Relaxed surfaces of ClNaK2TeSe2 (Amm2)

Miller indices refer to the conventional cell with roughly a = 5.5 Å, b = 9.6 Å, c = 7.9 Å. A slab's termination, or an adsorbate's site, needn't be the most stable one. Unless it was free, the lattice is the bulk crystal's, which may come from another functional.

A (011) slab (3 Cl, 6 K, 3 Na, 6 Se and 3 Te atoms), relaxed in r2SCAN+rVV10 with the first 7 atoms held:
21
Lattice="5.5205 0 0 0 6.2455 0 0 0 31.9928" pbc="T T F"
K 0 6.031 13.859
Cl 0 2.782 14.522
Na 2.76 2.374 15.038
Se 2.76 5.6 15.663
K 0 4.114 17.287
Se 2.76 2.457 18.12
Te 2.76 6.168 18.134
K 0 4.527 7.924
Cl 0 1.354 8.266
Na 2.76 1.152 9.222
Se 2.76 4.269 9.397
K 0 2.632 11.353
Te 2.76 4.664 11.928
Se 2.76 1.116 12.093
K 0 1.202 19.993
Cl 0 4.214 20.557
Na 2.76 3.776 21.145
Se 2.76 0.745 21.776
K 0 5.405 23.395
Te 2.76 1.386 24.234
Se 2.76 3.865 24.152

A (010) slab (3 Cl, 6 K, 3 Na, 6 Se and 3 Te atoms), relaxed in r2SCAN+rVV10:
21
Lattice="5.5205 0 0 0 7.7544 0 0 0 29.6241" pbc="T T F"
Se 2.76 0.486 7.893
K 0 6.491 7.935
Cl 0 3.834 9.723
Na 2.76 2.918 9.857
Te 2.76 6.872 10.016
Se 2.76 0.798 11.922
K 0 6.319 12.093
K 0 2.504 12.602
Se 2.76 4.619 12.814
Te 2.76 3.056 14.812
Na 2.76 7.038 14.812
Cl 0 7.68 14.812
Se 2.76 4.619 16.811
K 0 2.504 17.022
K 0 6.319 17.532
Se 2.76 0.798 17.702
Te 2.76 6.872 19.609
Na 2.76 2.918 19.767
Cl 0 3.834 19.901
Se 2.76 0.486 21.732
K 0 6.491 21.689

A (011) slab (6 Cl, 12 K, 6 Na, 12 Se and 6 Te atoms), relaxed in r2SCAN+rVV10 with the first 22 atoms held:
42
Lattice="8.3356 0 0 1.0233 8.2726 0 0 0 33.7976" pbc="T T F"
K 4.519 3.994 13.859
K 9.198 8.131 13.859
Cl 2.085 1.843 14.522
Cl 6.764 5.979 14.522
Na 8.286 3.64 15.038
Na 4.63 7.776 15.038
Se 6.024 1.64 15.663
Se 2.368 5.777 15.663
K 3.082 2.725 17.287
K 7.762 6.861 17.287
Te 6.449 2.017 18.134
Se 8.349 3.696 18.12
Te 2.793 6.153 18.134
Se 4.692 7.832 18.12
K 0.912 0.806 19.938
K 5.592 4.943 19.938
Cl 3.157 2.791 20.601
Cl 7.837 6.927 20.601
Na 4.679 0.452 21.117
Na 1.023 4.588 21.117
Se 7.096 2.589 21.742
Se 3.44 6.725 21.742
K 3.204 2.832 7.882
Cl 0.987 0.872 8.506
Cl 5.367 4.744 8.551
Na 7.229 2.642 9.137
Na 3.509 6.85 9.137
Se 4.989 0.619 9.556
Se 1.227 4.876 9.556
K 6.74 5.958 10.964
K 1.975 1.746 11.238
Te 5.331 1.074 12.015
Te 1.72 5.159 12.015
Se 7.241 2.753 12.134
Se 3.621 6.848 12.134
K 4.268 3.773 23.142
K 8.669 7.662 23.362
Te 7.491 2.982 24.226
Te 3.879 7.068 24.226
Se 4.667 0.592 24.282
Se 1.16 4.559 24.282
K 2.104 1.86 25.677

A (102) slab (4 Cl, 8 K, 4 Na, 8 Se and 4 Te atoms), relaxed in r2SCAN+rVV10 with the first 12 atoms held:
28
Lattice="8.3356 0 0 2.5836 7.9251 0 0 0 28.3101" pbc="T T F"
Cl 3.667 2.662 12
Se 8.064 3.407 12.888
Se 5.739 6.611 12.888
K 5.913 0.88 13.098
K 2.67 5.349 13.098
Na 2.146 1.557 14.126
Te 7.638 5.544 14.184
Cl 0.011 0.008 15.173
Se 4.408 0.754 16.061
Se 2.083 3.957 16.061
K 7.349 2.695 16.271
K 4.84 6.152 16.271
Na 9.502 6.897 8.194
Cl 7.508 5.45 8.959
Se 6.913 1.468 9.505
Se 3.538 6.118 9.505
K 3.749 0.102 10.048
K 1.259 3.533 10.048
Te 0.255 0.185 10.937
Na 5.878 4.266 11.014
Te 3.906 2.835 17.445
Na 9.522 6.911 17.388
Cl 7.376 5.354 18.05
Se 6.799 1.369 19.229
Se 3.409 6.04 19.229
K 9.321 3.594 19.475
K 6.306 7.748 19.475
Te 0.048 0.035 20.695

A (122) slab (4 Cl, 8 K, 4 Na, 8 Se and 4 Te atoms), relaxed in r2SCAN+rVV10 with the first 7 atoms held:
28
Lattice="6.2455 0 0 1.4316 12.6041 0 0 0 26.8492" pbc="T T F"
Se 6.651 5.469 13.143
Na 6.735 11.792 13.105
Te 2.941 5.463 13.155
K 1.646 2.174 13.404
K 4.995 8.289 13.744
Se 3.509 11.49 13.653
Cl 4.895 1.855 13.984
Se 3.097 1.551 7.627
Na 6.231 1.949 7.932
K 3.03 4.667 8.383
Cl 6.207 4.663 8.654
Te 2.864 0.988 10.096
Se 0.363 0.581 10.411
Na 6.566 6.875 10.617
K 3.179 10.119 10.713
Se 3.455 6.645 10.946
Cl 6.365 9.514 11.21
K 5.106 3.393 11.291
Se 6.692 10.206 15.762
Na 5.316 3.949 15.86
Te 2.953 10.429 15.896
K 1.57 7.099 16.015
Se 2.073 3.769 16.317
K 3.797 0.458 16.494
Cl 4.804 6.597 16.567
Te 1.532 2.433 18.439
Se 5.271 2.529 18.54
K 3.643 5.187 18.904

A (013) slab (5 Cl, 10 K, 5 Na, 10 Se and 5 Te atoms), relaxed in r2SCAN+rVV10 with the first 11 atoms held:
35
Lattice="5.5205 0 0 0 15.1919 0 0 0 28.0105" pbc="T T F"
Te 2.76 8.259 12.733
K 0 6.038 12.778
Se 2.76 1.026 13.195
Cl 0 13.18 13.276
K 0 10.168 13.869
Na 2.76 13.012 13.913
Se 2.76 4.853 14.205
Te 2.76 2.536 15.232
K 0 0.315 15.278
Se 2.76 10.495 15.694
Cl 0 7.456 15.776
K 0 14.553 7.759
Se 2.76 12.439 8.104
Cl 0 9.13 8.504
Se 2.76 1.065 9.076
K 0 6.217 9.061
Na 2.76 9.446 9.062
Te 2.76 13.952 10.147
K 0 11.626 10.257
Se 2.76 6.737 10.68
Cl 0 3.731 10.799
K 0 0.766 11.375
Na 2.76 3.532 11.463
Se 2.76 10.633 11.793
Na 2.76 7.308 16.473
K 0 4.495 16.596
Se 2.76 14.27 16.924
Te 2.76 11.852 17.82
K 0 9.447 17.977
Se 2.76 4.873 18.116
Cl 0 1.638 18.384
Na 2.76 2.038 18.542
K 0 13.894 18.662
Se 2.76 8.591 19.245
Te 2.76 6.279 20.223

A (001) slab (8 Cl, 16 K, 8 Na, 16 Se and 8 Te atoms), relaxed in r2SCAN+rVV10 with the first 24 atoms held:
56
Lattice="9.7925 0 0 0 11.0411 0 0 0 31.0688" pbc="T T F"
Se 2.917 2.76 13.339
Se 6.875 2.76 13.339
Se 2.917 8.281 13.339
Se 6.875 8.281 13.339
Cl 0 0 14.193
Cl 0 5.521 14.193
Na 0 2.76 14.852
Te 4.896 2.76 14.924
Na 0 8.281 14.852
Te 4.896 8.281 14.924
K 2.76 0 15.534
K 7.032 0 15.534
K 2.76 5.521 15.534
K 7.032 5.521 15.534
Se 1.979 2.76 17.216
Se 7.814 2.76 17.216
Se 1.979 8.281 17.216
Se 7.814 8.281 17.216
Cl 4.896 0 18.071
Cl 4.896 5.521 18.071
Na 4.896 2.76 18.729
Na 4.896 8.281 18.729
Te 0 2.76 18.801
Te 0 8.281 18.801
K 6.979 0 8.15
K 2.814 5.521 8.15
Se 2.051 2.693 9.416
Se 7.741 2.828 9.416
Se 7.741 8.213 9.416
Se 2.051 8.349 9.416
Cl 5.02 0 10.441
Cl 4.773 5.521 10.441
Te 0 2.76 10.892
Te 0 8.281 10.892
Na 4.896 2.76 10.974
Na 4.896 8.281 10.974
K 2.16 0 11.379
K 7.633 5.521 11.379
K 7.761 0 11.724
K 2.031 5.521 11.724
K 2.12 0 19.231
K 7.673 5.521 19.231
K 7.574 0 19.593
K 2.218 5.521 19.593
Se 2.943 2.69 21.126
Se 6.849 2.831 21.126
Se 6.849 8.21 21.126
Se 2.943 8.351 21.126
Na 0 2.76 22.022
Na 0 8.281 22.022
Cl 0.023 0 22.171
Cl 9.77 5.521 22.171
Te 4.896 2.76 22.745
Te 4.896 8.281 22.745
K 2.898 0 22.908
K 6.895 5.521 22.908

A (131) slab (4 Cl, 8 K, 4 Na, 8 Se and 4 Te atoms), relaxed in r2SCAN+rVV10 with the first 12 atoms held:
28
Lattice="8.3356 0 0 0.0493 9.5186 0 0 0 27.4373" pbc="T T F"
Se 2.181 8.54 11.732
Na 5.851 4.13 11.967
K 2.719 1.989 13.113
Cl 7.373 6.259 13.063
Te 7.688 0.903 13.312
Se 3.434 5.375 13.812
K 4.939 8.338 13.928
Se 5.788 2.204 14.374
Na 1.172 7.313 14.609
Cl 2.693 9.442 15.705
K 6.375 5.172 15.754
Te 3.008 4.086 15.954
Cl 0.295 0.764 7.865
K 6.052 2.077 8.417
Se 4.648 8.628 8.515
Na 2.376 0.919 9.421
K 7.545 8.645 10.152
Cl 3.856 3.078 10.393
Te 4.181 7.374 10.627
Se 8.121 2.287 11.225
K 1.488 5.178 11.217
Se 7.12 8.38 16.186
K 0.326 1.705 16.716
Na 4.93 0.837 16.761
Se 1.009 5.14 17.067
K 3.056 7.43 18.252
Te 6.951 7.882 18.683
Se 5.187 0.056 19.442

A (031) slab (4 Cl, 8 K, 4 Na, 8 Se and 4 Te atoms), relaxed in r2SCAN+rVV10 with the first 14 atoms held:
28
Lattice="5.5205 0 0 0 12.6201 0 0 0 29.674" pbc="T T F"
Se 2.76 5.599 12.161
Se 2.76 1.661 12.801
Cl 0 9.152 12.812
K 0 3.514 12.868
Na 2.76 8.546 13.068
K 0 12.319 13.797
Te 2.76 4.906 14.6
Se 2.76 11.072 15.17
Cl 0 2.006 15.821
Se 2.76 7.134 15.809
K 0 8.988 15.877
Na 2.76 1.399 16.076
K 0 5.172 16.805
Te 2.76 10.379 17.608
K 0 1.357 8.192
Se 2.76 0.408 9.005
Cl 0 3.932 9.681
Na 2.76 3.173 10.349
K 0 6.784 10.957
Te 2.76 12.166 11.402
Se 2.76 3.88 18.072
Cl 0 7.398 18.796
Se 2.76 12.608 18.751
K 0 1.687 18.884
Na 2.76 6.71 18.87
Te 2.76 3.332 20.565
Se 2.76 5.6 21.672
K 0 6.991 21.725

A (010) slab (6 Cl, 12 K, 6 Na, 12 Se and 6 Te atoms), relaxed in r2SCAN+rVV10:
42
Lattice="7.7544 0 0 0 11.0411 0 0 0 30.8735" pbc="T T F"
K 5.159 0 8.622
Se 4.846 3.171 8.579
Se 4.846 7.87 8.579
K 2.625 5.521 8.661
Te 3.237 2.46 10.386
Te 3.237 8.581 10.386
Cl 7.492 0 10.543
Cl 0.142 5.521 10.528
Na 6.991 2.894 10.749
Na 6.991 8.147 10.749
Se 4.558 2.836 12.539
Se 4.558 8.205 12.539
K 2.505 5.521 12.623
K 2.261 0 12.71
K 6.137 0 13.284
K 6.375 5.521 13.337
Se 0.743 2.811 13.477
Se 0.743 8.23 13.477
Cl 3.679 0 15.437
Te 6.892 2.67 15.437
Na 3.069 2.8 15.437
Cl 3.814 5.521 15.437
Na 3.069 8.241 15.437
Te 6.892 8.371 15.437
Se 0.743 2.811 17.397
Se 0.743 8.23 17.397
K 6.375 5.521 17.537
K 6.137 0 17.59
K 2.261 0 18.164
Se 4.558 2.836 18.335
K 2.505 5.521 18.251
Se 4.558 8.205 18.335
Na 6.991 2.894 20.125
Na 6.991 8.147 20.125
Cl 7.492 0 20.33
Cl 0.142 5.521 20.345
Te 3.237 2.46 20.487
Te 3.237 8.581 20.487
K 2.625 5.521 22.213
K 5.159 0 22.252
Se 4.846 3.171 22.295
Se 4.846 7.87 22.295
